Relaxed structures from a DFT study of these cases:
- an antiparallel bilayer of HfS2 in AbC AcB stacking; at -4% biaxial strain, sites lettered from the bottom, anions in capitals
- an antiparallel bilayer of HfS2 midway between AbC AcB and AbC BaC stacking; at -4% biaxial strain, sites lettered from the bottom, anions in capitals
- an antiparallel bilayer of HfS2 in AbC CbA stacking; at -4% biaxial strain, sites lettered from the bottom, anions in capitals
- an antiparallel bilayer of HfS2 sliding from AbC AcB to AbC BaC stacking; at -4% biaxial strain, sites lettered from the bottom, anions in capitals
- an antiparallel bilayer of HfS2 with its upper layer shifted 1/6 of the cell's long diagonal from AbC CbA stacking; at -4% biaxial strain, sites lettered from the bottom, anions in capitals
- an antiparallel bilayer of HfS2 with its upper layer shifted 5/12 of the cell's long diagonal from AbC CbA stacking; at -4% biaxial strain, sites lettered from the bottom, anions in capitals

They can include metastable forms, forms that only their symmetry keeps from distorting, and reference structures, such as a clean host or a free molecule. Many lattices were held, and may come from another functional.

A free-standing sheet (1 Hf and 2 S atoms), relaxed in r2SCAN+rVV10:
3
Lattice="3.0155 -1.741 0 3.0155 1.741 0 0 0 17" pbc="T T F"
S 0 0 6.998
Hf 2.01 0 8.5
S 4.021 0 10.002

A free-standing sheet (2 Hf and 4 S atoms), relaxed in r2SCAN+rVV10:
6
Lattice="3.0155 -1.741 0 3.0155 1.741 0 0 0 24" pbc="T T F"
S 0 0 7.22
Hf 2.01 0 8.722
S 4.021 0 10.223
S 4.021 0 13.777
Hf 2.01 0 15.278
S 0 0 16.78

A free-standing sheet (2 Hf and 4 S atoms), relaxed in r2SCAN+rVV10 with the layers' lateral shift held:
6
Lattice="3.0155 -1.741 0 3.0155 1.741 0 0 0 24" pbc="T T F"
S 0.001 0 7.33
Hf 2.012 0 8.832
S 4.018 0 10.333
S 5.029 0 13.667
Hf 3.014 0 15.168
S 1.004 0 16.67

A free-standing sheet (2 Hf and 4 S atoms), relaxed in r2SCAN+rVV10:
6
Lattice="3.0155 -1.741 0 3.0155 1.741 0 0 0 24" pbc="T T F"
S 0 0 7.456
Hf 2.01 0 8.958
S 4.021 0 10.46
S 0 0 13.54
Hf 4.021 0 15.042
S 2.01 0 16.544

A free-standing sheet (2 Hf and 4 S atoms), relaxed in r2SCAN+rVV10 with the layers' lateral shift held:
6
Lattice="3.0155 -1.741 0 3.0155 1.741 0 0 0 24" pbc="T T F"
S 6.03 0 7.44
Hf 2.01 0 8.942
S 4.022 0 10.444
S 0.502 0 13.556
Hf 4.524 0 15.058
S 2.513 0 16.56

A free-standing sheet (2 Hf and 4 S atoms), relaxed in r2SCAN+rVV10 with the layers' lateral shift held:
6
Lattice="3.0155 -1.741 0 3.0155 1.741 0 0 0 24" pbc="T T F"
S 0 0 7.421
Hf 2.01 0 8.923
S 4.021 0 10.425
S 1.005 0 13.575
Hf 5.026 0 15.077
S 3.015 0 16.579

A free-standing sheet (1 Hf and 2 S atoms), relaxed in r2SCAN+rVV10:
3
Lattice="2.9944 -1.741 0 2.9944 1.741 0 0 0 17" pbc="T T F"
S 5.985 0 6.993
Hf 1.996 0 8.5
S 3.996 0 10.007

A free-standing sheet (1 Hf and 2 S atoms), relaxed in r2SCAN+rVV10:
3
Lattice="3.0366 -1.741 0 3.0366 1.741 0 0 0 17" pbc="T T F"
S 0.003 0 7.004
Hf 2.024 0 8.5
S 4.045 0 9.996

A free-standing sheet (1 Hf and 2 S atoms), relaxed in rev-vdW-DF2:
3
Lattice="3.0072 -1.7362 0 3.0072 1.7362 0 0 0 17" pbc="T T F"
S 0 0 6.982
Hf 2.005 0 8.5
S 4.01 0 10.018

A free-standing sheet (2 Hf and 4 S atoms), relaxed in rev-vdW-DF2:
6
Lattice="3.0072 -1.7362 0 3.0072 1.7362 0 0 0 24" pbc="T T F"
S 0 0 7.243
Hf 2.005 0 8.762
S 4.01 0 10.28
S 4.01 0 13.72
Hf 2.005 0 15.238
S 0 0 16.757

A free-standing sheet (2 Hf and 4 S atoms), relaxed in rev-vdW-DF2 with the layers' lateral shift held:
6
Lattice="3.0072 -1.7362 0 3.0072 1.7362 0 0 0 24" pbc="T T F"
S 0.001 0 7.341
Hf 2.007 0 8.86
S 4.007 0 10.379
S 5.015 0 13.621
Hf 3.005 0 15.14
S 1.002 0 16.658

A free-standing sheet (2 Hf and 4 S atoms), relaxed in rev-vdW-DF2:
6
Lattice="3.0072 -1.7362 0 3.0072 1.7362 0 0 0 24" pbc="T T F"
S 0 0 7.46
Hf 2.005 0 8.979
S 4.01 0 10.498
S 0 0 13.501
Hf 4.01 0 15.022
S 2.005 0 16.54

A free-standing sheet (2 Hf and 4 S atoms), relaxed in rev-vdW-DF2 with the layers' lateral shift held:
6
Lattice="3.0072 -1.7362 0 3.0072 1.7362 0 0 0 24" pbc="T T F"
S 6.014 0 7.442
Hf 2.005 0 8.961
S 4.01 0 10.48
S 0.5 0 13.519
Hf 4.511 0 15.039
S 2.506 0 16.558

A free-standing sheet (2 Hf and 4 S atoms), relaxed in rev-vdW-DF2 with the layers' lateral shift held:
6
Lattice="3.0072 -1.7362 0 3.0072 1.7362 0 0 0 24" pbc="T T F"
S 0 0 7.428
Hf 2.005 0 8.947
S 4.009 0 10.466
S 1.002 0 13.534
Hf 5.012 0 15.053
S 3.007 0 16.572

A free-standing sheet (1 Hf and 2 S atoms), relaxed in rev-vdW-DF2:
3
Lattice="2.9861 -1.7362 0 2.9861 1.7362 0 0 0 17" pbc="T T F"
S 5.969 0 6.976
Hf 1.991 0 8.5
S 3.985 0 10.024

A free-standing sheet (1 Hf and 2 S atoms), relaxed in rev-vdW-DF2:
3
Lattice="3.0282 -1.7362 0 3.0282 1.7362 0 0 0 17" pbc="T T F"
S 0.003 0 6.987
Hf 2.019 0 8.5
S 4.034 0 10.013

A free-standing sheet (1 Hf and 2 S atoms), relaxed in optB86b-vdW:
3
Lattice="3.0033 -1.734 0 3.0033 1.734 0 0 0 17" pbc="T T F"
S 0 0 6.98
Hf 2.002 0 8.5
S 4.004 0 10.02

A free-standing sheet (2 Hf and 4 S atoms), relaxed in optB86b-vdW:
6
Lattice="3.0033 -1.734 0 3.0033 1.734 0 0 0 24" pbc="T T F"
S 0 0 7.234
Hf 2.002 0 8.755
S 4.004 0 10.275
S 4.004 0 13.725
Hf 2.002 0 15.245
S 0 0 16.766

A free-standing sheet (2 Hf and 4 S atoms), relaxed in optB86b-vdW with the layers' lateral shift held:
6
Lattice="3.0033 -1.734 0 3.0033 1.734 0 0 0 24" pbc="T T F"
S 0.001 0 7.333
Hf 2.004 0 8.854
S 4.001 0 10.374
S 5.009 0 13.626
Hf 3.001 0 15.146
S 1 0 16.667

A free-standing sheet (2 Hf and 4 S atoms), relaxed in optB86b-vdW:
6
Lattice="3.0033 -1.734 0 3.0033 1.734 0 0 0 24" pbc="T T F"
S 0 0 7.451
Hf 2.002 0 8.972
S 4.004 0 10.494
S 0 0 13.506
Hf 4.004 0 15.028
S 2.002 0 16.548

A free-standing sheet (2 Hf and 4 S atoms), relaxed in optB86b-vdW with the layers' lateral shift held:
6
Lattice="3.0033 -1.734 0 3.0033 1.734 0 0 0 24" pbc="T T F"
S 6.006 0 7.434
Hf 2.002 0 8.955
S 4.005 0 10.476
S 0.499 0 13.524
Hf 4.506 0 15.045
S 2.503 0 16.566

A free-standing sheet (2 Hf and 4 S atoms), relaxed in optB86b-vdW with the layers' lateral shift held:
6
Lattice="3.0033 -1.734 0 3.0033 1.734 0 0 0 24" pbc="T T F"
S 0 0 7.42
Hf 2.002 0 8.941
S 4.004 0 10.462
S 1.001 0 13.538
Hf 5.006 0 15.059
S 3.003 0 16.58

A free-standing sheet (1 Hf and 2 S atoms), relaxed in optB86b-vdW:
3
Lattice="2.9823 -1.734 0 2.9823 1.734 0 0 0 17" pbc="T T F"
S 5.961 0 6.975
Hf 1.988 0 8.5
S 3.98 0 10.025

A free-standing sheet (1 Hf and 2 S atoms), relaxed in optB86b-vdW:
3
Lattice="3.0244 -1.734 0 3.0244 1.734 0 0 0 17" pbc="T T F"
S 0.003 0 6.985
Hf 2.016 0 8.5
S 4.029 0 10.015

A free-standing sheet (1 Hf and 2 S atoms), relaxed in LDA:
3
Lattice="2.9633 -1.7109 0 2.9633 1.7109 0 0 0 17" pbc="T T F"
S 0 0 6.992
Hf 1.976 0 8.5
S 3.951 0 10.008

A free-standing sheet (2 Hf and 4 S atoms), relaxed in LDA:
6
Lattice="2.9633 -1.7109 0 2.9633 1.7109 0 0 0 24" pbc="T T F"
S 0 0 7.324
Hf 1.976 0 8.833
S 3.951 0 10.342
S 3.951 0 13.658
Hf 1.976 0 15.167
S 0 0 16.676

A free-standing sheet (2 Hf and 4 S atoms), relaxed in LDA with the layers' lateral shift held:
6
Lattice="2.9633 -1.7109 0 2.9633 1.7109 0 0 0 24" pbc="T T F"
S 0 0 7.424
Hf 1.977 0 8.933
S 3.949 0 10.443
S 4.941 0 13.557
Hf 2.961 0 15.067
S 0.988 0 16.576

A free-standing sheet (2 Hf and 4 S atoms), relaxed in LDA:
6
Lattice="2.9633 -1.7109 0 2.9633 1.7109 0 0 0 24" pbc="T T F"
S 0 0 7.549
Hf 1.976 0 9.058
S 3.951 0 10.57
S 0 0 13.43
Hf 3.951 0 14.942
S 1.976 0 16.45

A free-standing sheet (2 Hf and 4 S atoms), relaxed in LDA with the layers' lateral shift held:
6
Lattice="2.9633 -1.7109 0 2.9633 1.7109 0 0 0 24" pbc="T T F"
S 0 0 7.531
Hf 1.976 0 9.04
S 3.952 0 10.551
S 0.493 0 13.449
Hf 4.446 0 14.961
S 2.47 0 16.469

A free-standing sheet (2 Hf and 4 S atoms), relaxed in LDA with the layers' lateral shift held:
6
Lattice="2.9633 -1.7109 0 2.9633 1.7109 0 0 0 24" pbc="T T F"
S 0 0 7.516
Hf 1.976 0 9.025
S 3.951 0 10.536
S 0.988 0 13.464
Hf 4.939 0 14.975
S 2.963 0 16.484

A free-standing sheet (1 Hf and 2 S atoms), relaxed in LDA:
3
Lattice="2.9426 -1.7109 0 2.9426 1.7109 0 0 0 17" pbc="T T F"
S 5.881 0 6.986
Hf 1.962 0 8.5
S 3.927 0 10.014

A free-standing sheet (1 Hf and 2 S atoms), relaxed in LDA:
3
Lattice="2.9841 -1.7109 0 2.9841 1.7109 0 0 0 17" pbc="T T F"
S 0.004 0 6.997
Hf 1.989 0 8.5
S 3.975 0 10.003

A free-standing sheet (2 Hf and 4 S atoms), relaxed in r2SCAN+rVV10 with the layers' lateral shift held:
6
Lattice="3.0155 -1.741 0 3.0155 1.741 0 0 0 24" pbc="T T F"
S 3.015 1.739 7.382
Hf 2.01 -0.001 8.884
S 4.021 0.003 10.386
S 1.005 0.432 13.614
Hf 5.026 0.436 15.116
S 3.015 0.437 16.618
